Relaxed structures from a DFT study of the (201)[010] symmetric tilt grain boundary in θ-CuAl2

They can include metastable forms and reference structures, such as a clean host or a free molecule. Learned potentials proposed many of the starting structures, and made any amorphous part.

One form of the boundary (80 Al and 40 Cu atoms), relaxed in r2SCAN:
120
Lattice="6.0014 0 0 0 11.3211 0 0 0 25.3799" pbc="T T T"
Al 5.458 0.732 0.421
Al 0.543 6.392 0.421
Cu 4.506 4.872 0.58
Cu 1.495 10.533 0.58
Al 0.565 3.327 0.75
Al 5.437 8.988 0.75
Al 3.541 2.76 1.659
Al 2.46 8.42 1.659
Cu 1.506 1.246 1.854
Cu 4.495 6.906 1.854
Al 2.455 5.372 2.032
Al 3.547 11.032 2.032
Al 5.578 4.855 2.873
Al 0.424 10.515 2.873
Cu 1.509 3.264 3.146
Cu 4.493 8.925 3.146
Al 5.474 1.786 3.333
Al 0.527 7.447 3.333
Al 2.52 1.197 4.197
Al 3.482 6.857 4.197
Al 3.629 3.797 4.331
Al 2.372 9.458 4.331
Cu 1.542 5.309 4.42
Cu 4.459 10.969 4.42
Al 0.555 0.054 5.663
Cu 4.528 1.844 5.663
Al 0.758 3.094 5.663
Al 5.447 5.715 5.663
Cu 1.474 7.504 5.663
Al 5.244 8.754 5.663
Cu 1.542 5.309 6.906
Cu 4.459 10.969 6.906
Al 3.629 3.797 6.994
Al 2.372 9.458 6.994
Al 2.52 1.197 7.128
Al 3.482 6.857 7.128
Al 5.474 1.786 7.992
Al 0.527 7.447 7.992
Cu 1.509 3.264 8.179
Cu 4.493 8.925 8.179
Al 5.578 4.855 8.453
Al 0.424 10.515 8.453
Al 2.455 5.372 9.293
Al 3.547 11.032 9.293
Cu 1.506 1.246 9.472
Cu 4.495 6.906 9.472
Al 3.541 2.76 9.666
Al 2.46 8.42 9.666
Al 0.565 3.327 10.575
Al 5.437 8.988 10.575
Cu 4.506 4.872 10.745
Cu 1.495 10.533 10.745
Al 5.458 0.732 10.905
Al 0.543 6.392 10.905
Al 2.45 1.31 11.841
Al 3.551 6.97 11.841
Cu 4.509 2.83 12.008
Cu 1.493 8.491 12.008
Al 2.45 4.351 12.174
Al 3.551 10.012 12.174
Al 5.458 4.929 13.111
Al 0.543 10.59 13.111
Cu 4.506 0.788 13.27
Cu 1.495 6.449 13.27
Al 0.565 2.333 13.44
Al 5.437 7.994 13.44
Al 3.541 2.901 14.349
Al 2.46 8.562 14.349
Cu 1.506 4.415 14.544
Cu 4.495 10.075 14.544
Al 2.455 0.289 14.722
Al 3.547 5.95 14.722
Al 5.578 0.806 15.562
Al 0.424 6.466 15.562
Cu 1.509 2.396 15.836
Cu 4.493 8.057 15.836
Al 5.474 3.874 16.023
Al 0.527 9.535 16.023
Al 2.52 4.464 16.887
Al 3.482 10.124 16.887
Al 3.629 1.863 17.021
Al 2.372 7.524 17.021
Cu 1.542 0.352 17.11
Cu 4.459 6.012 17.11
Al 0.758 2.567 18.353
Cu 4.528 3.817 18.353
Al 0.555 5.606 18.353
Al 5.244 8.227 18.353
Cu 1.474 9.477 18.353
Al 5.447 11.267 18.353
Cu 1.542 0.352 19.596
Cu 4.459 6.012 19.596
Al 3.629 1.863 19.684
Al 2.372 7.524 19.684
Al 2.52 4.464 19.818
Al 3.482 10.124 19.818
Al 5.474 3.874 20.682
Al 0.527 9.535 20.682
Cu 1.509 2.396 20.869
Cu 4.493 8.057 20.869
Al 5.578 0.806 21.143
Al 0.424 6.466 21.143
Al 2.455 0.289 21.983
Al 3.547 5.95 21.983
Cu 1.506 4.415 22.162
Cu 4.495 10.075 22.162
Al 3.541 2.901 22.356
Al 2.46 8.562 22.356
Al 0.565 2.333 23.265
Al 5.437 7.994 23.265
Cu 4.506 0.788 23.435
Cu 1.495 6.449 23.435
Al 5.458 4.929 23.595
Al 0.543 10.59 23.595
Al 2.45 4.351 24.531
Al 3.551 10.012 24.531
Cu 4.509 2.83 24.698
Cu 1.493 8.491 24.698
Al 2.45 1.31 24.864
Al 3.551 6.97 24.864

One form of the boundary (80 Al and 40 Cu atoms), relaxed in r2SCAN:
120
Lattice="6.0014 0 0 0 11.3211 0 0 0 25.351" pbc="T T T"
Al 3.694 2.562 0.87
Al 2.612 8.199 0.874
Cu 1.678 1.006 1.065
Cu 4.656 6.686 1.053
Al 2.618 5.15 1.23
Al 3.719 10.798 1.213
Al 5.621 4.595 2.127
Al 0.718 10.227 2.151
Cu 1.652 3.048 2.34
Al 5.614 1.541 2.442
Cu 4.648 8.7 2.352
Al 0.699 7.214 2.507
Al 2.655 0.957 3.407
Al 3.642 6.616 3.409
Cu 1.624 5.1 3.586
Cu 4.712 10.752 3.566
Al 3.723 3.578 3.709
Al 2.594 9.211 3.764
Al 0.73 2.956 4.706
Al 5.593 8.687 4.747
Cu 4.71 1.509 4.788
Cu 1.571 7.135 4.905
Al 5.575 5.606 5
Al 0.759 11.234 5.042
Al 3.744 10.8 5.797
Al 2.577 4.863 5.855
Cu 4.661 3.54 6.077
Cu 1.888 9.189 6.217
Al 2.691 1.858 6.348
Al 3.602 7.247 6.281
Al 5.4 1.586 7.237
Al 0.31 7.518 7.169
Cu 1.113 3.528 7.301
Cu 4.341 9.2 7.441
Al 5.258 5.14 7.72
Al 0.423 10.524 7.662
Al 2.241 5.574 8.476
Al 3.427 11.267 8.518
Cu 1.429 1.475 8.612
Cu 4.293 7.169 8.73
Al 3.409 3.027 8.771
Al 2.27 8.616 8.811
Al 0.407 3.55 9.754
Al 5.279 9.238 9.809
Cu 1.377 10.761 9.931
Cu 4.29 5.092 9.951
Al 5.36 0.956 10.108
Al 0.346 6.618 10.11
Al 2.302 1.554 11.01
Al 3.388 7.201 11.076
Cu 4.355 3.039 11.165
Cu 1.348 8.708 11.177
Al 2.283 4.566 11.367
Al 3.381 10.255 11.39
Al 5.283 5.138 12.305
Al 0.383 10.81 12.288
Cu 4.346 1.025 12.465
Cu 1.323 6.667 12.452
Al 0.389 2.539 12.643
Al 5.308 8.223 12.648
Al 3.389 3.122 13.55
Al 2.308 8.759 13.545
Cu 1.346 4.635 13.728
Cu 4.323 10.315 13.741
Al 2.283 0.523 13.888
Al 3.384 6.172 13.905
Al 5.284 1.094 14.826
Al 0.38 6.726 14.803
Cu 1.354 2.621 15.027
Cu 4.349 8.273 15.016
Al 0.387 9.781 15.117
Al 5.302 4.107 15.183
Al 2.36 4.705 16.085
Al 3.346 10.364 16.083
Cu 1.29 0.569 16.242
Cu 4.377 6.221 16.262
Al 3.407 2.11 16.439
Al 2.278 7.743 16.384
Al 0.408 2.634 17.422
Al 5.271 8.365 17.382
Cu 1.292 9.812 17.463
Cu 4.43 4.186 17.581
Al 5.242 0.087 17.717
Al 0.426 5.715 17.675
Al 2.257 0.521 18.473
Al 3.424 6.458 18.531
Cu 1.34 7.781 18.752
Cu 4.113 2.132 18.892
Al 2.399 4.074 18.956
Al 3.31 9.463 19.024
Al 5.692 3.803 19.845
Al 0.601 9.735 19.912
Cu 4.889 7.793 19.976
Cu 1.66 2.121 20.116
Al 5.578 0.797 20.338
Al 0.744 6.181 20.396
Al 2.575 0.054 21.193
Al 3.76 5.747 21.151
Cu 4.572 9.846 21.288
Cu 1.709 4.152 21.405
Al 2.592 8.294 21.446
Al 3.731 2.705 21.487
Al 5.595 7.771 22.429
Al 0.723 2.083 22.484
Cu 4.625 0.561 22.607
Cu 1.711 6.229 22.627
Al 5.656 4.703 22.786
Al 0.641 10.365 22.784
Al 3.7 9.767 23.686
Al 2.613 4.12 23.751
Cu 1.647 8.282 23.841
Cu 4.653 2.613 23.853
Al 3.718 6.755 24.042
Al 2.621 1.066 24.066
Al 5.618 0.511 24.963
Al 0.718 6.183 24.98
Cu 4.679 4.655 25.128
Cu 1.655 10.296 25.14
Al 0.693 3.098 25.323
Al 5.613 8.783 25.319

One form of the boundary (80 Al and 40 Cu atoms), relaxed in r2SCAN:
120
Lattice="6.0014 0 0 0 11.3211 0 0 0 25.353" pbc="T T T"
Al 2.609 2.539 0.446
Al 3.691 8.223 0.442
Cu 4.652 1.025 0.624
Cu 1.675 6.667 0.638
Al 3.716 5.138 0.784
Al 2.615 10.81 0.802
Al 0.714 4.567 1.723
Al 5.618 10.255 1.699
Cu 4.644 3.04 1.924
Cu 1.65 8.708 1.913
Al 5.611 7.202 2.014
Al 0.695 1.554 2.079
Al 3.638 0.956 2.981
Al 2.653 6.618 2.979
Cu 4.709 5.092 3.139
Cu 1.621 10.761 3.158
Al 2.591 3.551 3.335
Al 3.721 9.239 3.281
Al 5.591 3.027 4.319
Al 0.728 8.617 4.28
Cu 4.708 7.17 4.361
Cu 1.569 1.475 4.477
Al 0.757 5.575 4.614
Al 5.572 11.268 4.571
Al 3.741 5.139 5.369
Al 2.575 10.526 5.427
Cu 4.658 9.202 5.649
Cu 1.884 3.529 5.787
Al 3.6 1.589 5.853
Al 2.691 7.518 5.921
Al 0.31 1.857 6.741
Al 5.402 7.25 6.809
Cu 1.117 9.189 6.875
Cu 4.345 3.541 7.013
Al 0.426 4.866 7.236
Al 5.261 10.8 7.293
Al 2.244 11.235 8.048
Al 3.43 5.607 8.091
Cu 1.432 7.136 8.185
Cu 4.294 1.509 8.301
Al 3.411 8.688 8.343
Al 2.272 2.956 8.382
Al 0.41 9.211 9.327
Al 5.281 3.578 9.381
Cu 1.38 5.1 9.504
Cu 4.293 10.753 9.523
Al 0.348 0.957 9.683
Al 5.364 6.617 9.682
Al 3.391 1.541 10.648
Al 2.305 7.214 10.583
Cu 1.351 3.048 10.749
Cu 4.358 8.7 10.738
Al 2.286 10.227 10.94
Al 3.384 4.595 10.963
Al 0.386 5.149 11.86
Al 5.286 10.799 11.878
Cu 1.326 1.006 12.025
Cu 4.35 6.686 12.038
Al 5.311 2.562 12.221
Al 0.392 8.199 12.216
Al 2.311 3.098 13.118
Al 3.393 8.782 13.122
Cu 4.326 4.654 13.314
Cu 1.349 10.296 13.301
Al 3.387 0.511 13.478
Al 2.286 6.183 13.461
Al 0.383 1.066 14.375
Al 5.287 6.754 14.399
Cu 4.352 2.613 14.589
Cu 1.357 8.281 14.6
Al 0.39 4.119 14.691
Al 5.306 9.767 14.756
Al 3.348 4.703 15.656
Al 2.363 10.365 15.657
Cu 4.381 0.56 15.835
Cu 1.293 6.229 15.815
Al 2.281 2.083 15.958
Al 3.411 7.77 16.012
Al 5.273 2.704 16.957
Cu 1.294 4.151 17.037
Al 0.411 8.294 16.995
Al 0.429 0.053 17.248
Cu 4.432 9.846 17.153
Al 5.245 5.746 17.29
Al 2.26 6.182 18.046
Al 3.426 0.795 18.103
Cu 1.344 2.119 18.326
Cu 4.117 7.793 18.463
Al 2.402 9.732 18.529
Al 3.311 3.803 18.597
Al 5.691 9.464 19.418
Al 0.599 4.071 19.486
Cu 4.885 2.132 19.552
Cu 1.657 7.78 19.69
Al 5.576 6.456 19.912
Al 0.74 0.522 19.969
Al 3.757 0.086 20.725
Al 2.571 5.714 20.768
Cu 4.57 4.185 20.862
Al 2.59 2.633 21.02
Cu 1.707 9.812 20.978
Al 3.729 8.365 21.059
Al 5.592 2.11 22.004
Al 0.72 7.743 22.058
Cu 1.708 0.568 22.2
Cu 4.621 6.221 22.18
Al 0.638 4.704 22.358
Al 5.654 10.364 22.359
Al 3.696 4.107 23.259
Al 2.611 9.78 23.324
Cu 1.643 2.621 23.415
Cu 4.65 8.273 23.426
Al 3.715 1.094 23.616
Al 2.618 6.726 23.64
Al 5.615 6.172 24.537
Al 0.715 0.522 24.554
Cu 1.652 4.635 24.714
Cu 4.676 10.315 24.701
Al 5.609 3.122 24.893
Al 0.69 8.759 24.897

One form of the boundary (80 Al and 40 Cu atoms), relaxed in r2SCAN:
120
Lattice="6.0014 0 0 0 11.3211 0 0 0 25.3551" pbc="T T T"
Al 5.378 8.915 0.146
Al 0.475 3.272 0.175
Al 3.468 2.719 1.076
Al 2.389 8.351 1.051
Cu 1.457 1.18 1.242
Cu 4.416 6.833 1.266
Al 2.368 5.316 1.428
Al 3.494 10.951 1.421
Al 5.367 4.738 2.343
Al 0.382 10.439 2.251
Cu 1.436 3.211 2.539
Cu 4.44 8.846 2.55
Al 5.4 1.711 2.671
Al 0.465 7.381 2.715
Al 2.501 1.147 3.562
Al 3.418 6.767 3.624
Al 2.325 9.394 3.718
Cu 1.35 5.273 3.77
Cu 4.431 10.887 3.81
Al 3.441 3.753 3.983
Al 0.57 0.015 5.046
Cu 4.527 1.724 4.989
Al 0.623 3.007 4.982
Al 5.268 8.743 5.045
Cu 1.458 7.456 5.084
Al 5.304 5.569 5.156
Al 1.892 5.181 6.094
Cu 4.487 10.984 6.308
Al 2.397 9.511 6.37
Al 2.558 1.288 6.482
Cu 3.93 3.605 6.482
Al 3.577 7.042 6.601
Al 5.555 1.798 7.335
Al 0.556 7.475 7.392
Cu 1.579 3.338 7.542
Cu 4.54 9.008 7.62
Al 5.608 4.876 7.83
Al 0.481 10.563 7.844
Al 2.551 5.422 8.707
Al 3.579 11.099 8.68
Cu 1.558 1.313 8.843
Cu 4.575 6.969 8.894
Al 3.621 2.818 8.999
Al 2.508 8.479 9.062
Al 0.65 3.399 9.954
Al 5.496 9.05 9.991
Cu 4.588 4.929 10.139
Cu 1.544 10.599 10.132
Al 5.514 0.804 10.273
Al 0.623 6.441 10.299
Al 2.505 1.387 11.208
Al 3.624 7.034 11.246
Cu 4.572 2.89 11.37
Cu 1.559 8.55 11.395
Al 2.526 4.418 11.566
Al 3.593 10.081 11.564
Al 5.535 4.987 12.499
Al 0.596 10.655 12.491
Cu 4.559 0.856 12.636
Cu 1.57 6.511 12.668
Al 0.624 2.406 12.824
Al 5.527 8.049 12.852
Al 3.612 2.971 13.729
Al 2.533 8.602 13.753
Cu 1.585 4.488 13.943
Cu 4.545 10.141 13.919
Al 2.507 0.37 14.098
Al 3.634 6.005 14.106
Al 5.62 0.882 14.929
Al 0.634 6.583 15.021
Cu 1.561 2.476 15.227
Cu 4.566 8.11 15.217
Al 0.602 9.61 15.348
Al 5.536 3.94 15.392
Al 3.5 10.174 16.239
Al 2.584 4.554 16.302
Al 3.677 1.927 16.395
Cu 4.651 6.048 16.447
Cu 1.57 0.434 16.488
Al 2.561 7.568 16.66
Al 0.734 2.578 17.722
Al 5.378 8.315 17.66
Cu 1.475 9.597 17.667
Al 5.432 11.307 17.723
Cu 4.544 3.865 17.762
Al 0.697 5.752 17.833
Al 4.109 6.14 18.771
Cu 1.514 0.337 18.986
Al 3.604 1.81 19.048
Cu 2.072 7.716 19.16
Al 3.444 10.033 19.16
Al 2.425 4.279 19.279
Al 0.447 9.523 20.013
Al 5.445 3.846 20.07
Cu 4.423 7.983 20.22
Cu 1.461 2.313 20.298
Al 5.52 0.758 20.521
Al 0.393 6.445 20.507
Al 2.423 0.222 21.358
Al 3.45 5.899 21.385
Cu 4.444 10.008 21.52
Cu 1.426 4.352 21.571
Al 3.494 2.842 21.739
Al 2.38 8.503 21.677
Al 5.352 7.922 22.631
Al 0.505 2.271 22.669
Cu 4.457 0.722 22.809
Cu 1.413 6.392 22.816
Al 5.378 4.88 22.977
Al 0.487 10.517 22.95
Al 2.377 4.287 23.924
Al 3.497 9.934 23.886
Cu 1.43 8.431 24.047
Cu 4.443 2.771 24.073
Al 2.409 1.24 24.242
Al 3.475 6.903 24.244
Al 5.405 0.666 25.169
Al 0.466 6.334 25.176
Cu 4.431 4.81 25.346
Cu 1.443 10.465 25.314

The cleaved cell (80 Al and 40 Cu atoms), relaxed in r2SCAN:
120
Lattice="6.0014 0 0 0 11.3211 0 0 0 38.3799" pbc="T T F"
Al 3.475 4.037 7.242
Al 2.527 9.697 7.242
Cu 1.488 5.463 7.286
Cu 4.514 11.124 7.286
Al 2.767 1.385 7.465
Al 3.235 7.045 7.465
Al 5.46 1.832 8.277
Al 0.541 7.493 8.277
Cu 1.474 3.281 8.403
Cu 4.528 8.941 8.403
Al 5.539 4.814 8.626
Al 0.463 10.475 8.626
Al 2.431 5.348 9.626
Al 3.571 11.008 9.626
Cu 1.515 1.222 9.675
Cu 4.487 6.882 9.675
Al 3.514 2.763 9.914
Al 2.488 8.423 9.914
Al 0.519 3.299 10.775
Al 5.483 8.959 10.775
Cu 4.514 4.851 10.982
Cu 1.488 10.511 10.982
Al 5.489 0.709 11.155
Al 0.513 6.37 11.155
Al 2.473 1.261 12.046
Al 3.529 6.922 12.046
Cu 4.496 2.8 12.241
Cu 1.506 8.46 12.241
Al 2.434 4.326 12.372
Al 3.568 9.986 12.372
Al 5.452 4.895 13.333
Al 0.55 10.556 13.333
Cu 4.511 0.759 13.504
Cu 1.491 6.419 13.504
Al 0.572 2.298 13.635
Al 5.43 7.958 13.635
Al 3.548 2.873 14.577
Al 2.454 8.533 14.577
Cu 1.501 4.376 14.75
Cu 4.501 10.036 14.75
Al 2.463 0.259 14.942
Al 3.539 5.92 14.942
Al 5.579 0.776 15.778
Al 0.423 6.437 15.778
Cu 1.512 2.368 16.042
Cu 4.489 8.029 16.042
Al 5.478 3.85 16.245
Al 0.524 9.51 16.245
Al 2.511 4.437 17.105
Al 3.491 10.098 17.105
Al 3.629 1.837 17.241
Al 2.373 7.497 17.241
Cu 1.547 0.327 17.318
Cu 4.455 5.987 17.318
Al 0.764 2.543 18.565
Cu 4.531 3.796 18.565
Al 0.551 5.582 18.566
Al 5.238 8.203 18.565
Cu 1.471 9.457 18.565
Al 5.451 11.243 18.566
Cu 1.551 0.325 19.803
Cu 4.451 5.986 19.803
Al 3.625 1.842 19.896
Al 2.377 7.502 19.896
Al 2.513 4.435 20.026
Al 3.489 10.096 20.026
Al 5.474 3.849 20.889
Al 0.528 9.509 20.889
Cu 1.504 2.37 21.081
Cu 4.498 8.03 21.081
Al 5.574 0.776 21.342
Al 0.428 6.437 21.342
Al 2.456 0.265 22.187
Al 3.545 5.926 22.187
Cu 1.504 4.381 22.379
Cu 4.498 10.041 22.379
Al 3.538 2.869 22.559
Al 2.464 8.53 22.559
Al 0.562 2.294 23.476
Al 5.44 7.955 23.476
Cu 4.503 0.754 23.634
Cu 1.499 6.414 23.634
Al 5.456 4.896 23.798
Al 0.546 10.556 23.798
Al 2.443 4.323 24.758
Al 3.559 9.984 24.758
Cu 4.501 2.801 24.878
Cu 1.501 8.461 24.878
Al 2.461 1.274 25.072
Al 3.541 6.935 25.072
Al 5.448 0.709 26.011
Al 0.554 6.37 26.011
Cu 4.514 4.843 26.159
Cu 1.488 10.504 26.159
Al 0.535 3.304 26.347
Al 5.467 8.964 26.347
Al 3.514 2.754 27.231
Al 2.488 8.415 27.231
Cu 1.515 1.23 27.426
Cu 4.486 6.89 27.426
Al 2.481 5.345 27.612
Al 3.521 11.006 27.612
Al 5.493 4.802 28.477
Al 0.509 10.463 28.477
Cu 1.494 3.27 28.716
Cu 4.508 8.93 28.716
Al 5.431 1.729 28.762
Al 0.571 7.39 28.762
Al 2.55 1.201 29.765
Al 3.452 6.862 29.765
Cu 1.529 5.324 29.991
Cu 4.473 10.985 29.991
Al 3.544 3.882 30.129
Al 2.458 9.542 30.129
Al 0.239 3.429 30.923
Al 5.763 9.09 30.923
Al 0.483 0.411 31.138
Cu 4.499 1.847 31.105
Al 5.519 6.071 31.138
Cu 1.503 7.508 31.105

The cleaved cell (80 Al and 40 Cu atoms), relaxed in r2SCAN:
120
Lattice="6.0014 0 0 0 11.3211 0 0 0 38.3799" pbc="T T F"
Al 2.5 9.77 6.725
Cu 1.436 5.438 6.824
Cu 4.489 11.169 6.774
Al 2.694 1.395 6.94
Al 3.094 7.151 6.977
Al 5.522 1.81 7.75
Al 0.486 7.515 7.74
Cu 1.503 3.276 7.885
Cu 4.499 8.974 7.894
Al 0.438 10.503 8.123
Al 5.504 4.719 8.151
Al 2.477 5.278 9.045
Cu 4.482 6.843 9.091
Al 3.541 11.021 9.116
Cu 1.511 1.218 9.212
Al 3.539 2.724 9.376
Al 2.477 8.415 9.397
Al 0.554 3.282 10.3
Al 5.465 8.92 10.252
Cu 4.511 4.826 10.45
Cu 1.47 10.488 10.487
Al 5.473 0.703 10.642
Al 0.534 6.326 10.606
Al 2.482 1.251 11.547
Al 3.529 6.904 11.501
Cu 4.504 2.782 11.743
Cu 1.498 8.425 11.715
Al 2.455 4.308 11.873
Al 3.563 9.96 11.857
Al 5.45 4.883 12.811
Al 0.535 10.526 12.818
Cu 4.51 0.737 13.002
Cu 1.488 6.399 12.985
Al 0.558 2.289 13.141
Al 5.416 7.927 13.111
Al 3.548 2.86 14.063
Al 2.447 8.507 14.061
Cu 1.504 4.366 14.244
Cu 4.493 10.013 14.234
Al 2.46 0.241 14.429
Al 3.545 5.9 14.428
Al 5.575 0.754 15.272
Al 0.428 6.427 15.267
Cu 1.512 2.352 15.532
Cu 4.492 8.013 15.525
Al 5.479 3.838 15.734
Al 0.527 9.494 15.733
Al 2.527 4.423 16.586
Al 3.503 10.089 16.597
Al 3.634 1.821 16.731
Al 2.381 7.487 16.732
Cu 1.552 0.312 16.806
Cu 4.463 5.979 16.81
Al 0.764 2.523 18.056
Cu 4.537 3.782 18.053
Al 0.562 5.57 18.05
Al 5.239 8.192 18.057
Cu 1.479 9.445 18.057
Al 5.461 11.226 18.064
Cu 1.565 0.312 19.293
Cu 4.469 5.975 19.297
Al 3.641 1.828 19.387
Al 2.39 7.488 19.388
Al 2.523 4.427 19.514
Al 3.498 10.082 19.524
Al 5.488 3.839 20.378
Al 0.538 9.496 20.383
Cu 1.517 2.357 20.567
Cu 4.508 8.015 20.578
Al 5.587 0.765 20.837
Al 0.441 6.425 20.836
Al 2.472 0.256 21.684
Al 3.555 5.909 21.679
Cu 1.518 4.369 21.861
Cu 4.511 10.027 21.871
Al 3.557 2.859 22.049
Al 2.475 8.513 22.054
Al 0.58 2.287 22.967
Al 5.445 7.94 22.98
Cu 4.523 0.743 23.126
Cu 1.506 6.396 23.129
Al 5.473 4.878 23.298
Al 0.56 10.534 23.291
Al 2.462 4.304 24.238
Al 3.581 9.961 24.245
Cu 4.521 2.786 24.376
Cu 1.518 8.437 24.378
Al 2.485 1.26 24.567
Al 3.548 6.91 24.58
Al 5.472 0.693 25.499
Al 0.574 6.34 25.513
Cu 1.512 10.479 25.643
Cu 4.522 4.821 25.657
Al 5.478 8.938 25.827
Al 0.543 3.297 25.862
Al 3.529 2.74 26.743
Al 2.476 8.377 26.75
Cu 1.532 1.212 26.905
Cu 4.517 6.859 26.929
Al 2.48 5.328 27.133
Al 3.536 11 27.097
Al 0.51 10.456 27.953
Al 5.451 4.766 28.051
Cu 1.51 3.265 28.207
Cu 4.511 8.931 28.178
Al 5.454 1.718 28.257
Al 0.561 7.352 28.335
Al 3.478 6.889 29.207
Al 2.57 1.217 29.252
Cu 4.476 10.958 29.475
Cu 1.512 5.301 29.583
Al 2.447 9.529 29.626
Al 3.525 3.859 29.781
Al 0.298 3.344 30.43
Al 5.749 9.052 30.399
Al 0.514 0.341 30.612
Cu 4.532 1.787 30.613
Cu 1.533 7.51 30.711
Al 5.521 6.067 30.826
Al 3.04 5.858 31.655
